Relaxed structures: Li4CuNBr2

In Li4CuNBr2, a fraction x of the Br atoms was replaced by Cl. Every composition used one cell of 8 atoms with 2 of these sites, and the atoms and the lattice relaxed.

Li4CuNBr2 (Immm), relaxed in HSE06 (our DFT code):
{"group": "Immm", "cell": {"a": 3.704, "b": 6.248, "c": 11.927}, "sites": [["Br", "4j", 0, 0.5, 0.1795], ["Cu", "2a", 0, 0, 0], ["Li", "8l", 0, 0.2861, 0.379], ["N", "2b", 0, 0.5, 0.5]]}

Li4CuNBr2 (Immm), relaxed in SCAN+rVV10 (VASP):
{"group": "Immm", "cell": {"a": 3.665, "b": 6.211, "c": 11.772}, "sites": [["Br", "4j", 0, 0.5, 0.179], ["Cu", "2a", 0, 0, 0], ["Li", "8l", 0, 0.284, 0.3771], ["N", "2b", 0, 0.5, 0.5]]}

Li4CuNBrCl (Imm2), relaxed in PBEsol (our DFT code):
{"group": "Imm2", "cell": {"a": 3.623, "b": 6.08, "c": 11.684}, "sites": [["Br", "2b", 0, 0.5, 0.8197], ["Cl", "2b", 0, 0.5, 0.1849], ["Cu", "2a", 0, 0, 0.001], ["Li", "4d", 0, 0.2733, 0.6235], ["Li", "4d", 0, 0.2869, 0.3734], ["N", "2b", 0, 0.5, 0.5007]]}

Li4CuNBrCl (Imm2), relaxed in SCAN+rVV10 (VASP):
{"group": "Imm2", "cell": {"a": 3.636, "b": 6.054, "c": 11.609}, "sites": [["Br", "2b", 0, 0.5, 0.8204], ["Cl", "2b", 0, 0.5, 0.1836], ["Cu", "2a", 0, 0, 0.0001], ["Li", "4d", 0, 0.2728, 0.6239], ["Li", "4d", 0, 0.286, 0.3736], ["N", "2b", 0, 0.5, 0.501]]}

Li4CuNBrCl (Imm2), relaxed in HISS (our DFT code):
{"group": "Imm2", "cell": {"a": 3.671, "b": 6.067, "c": 11.687}, "sites": [["Br", "2b", 0, 0.5, 0.8203], ["Cl", "2b", 0, 0.5, 0.1841], ["Cu", "2a", 0, 0, 0.0013], ["Li", "4d", 0, 0.2754, 0.6223], ["Li", "4d", 0, 0.288, 0.3746], ["N", "2b", 0, 0.5, 0.5005]]}

Li4CuNCl2 (Immm), relaxed in HISS (our DFT code):
{"group": "Immm", "cell": {"a": 3.641, "b": 5.878, "c": 11.551}, "sites": [["Cl", "4j", 0, 0.5, 0.1851], ["Cu", "2a", 0, 0, 0], ["Li", "8l", 0, 0.2765, 0.3735], ["N", "2b", 0, 0.5, 0.5]]}
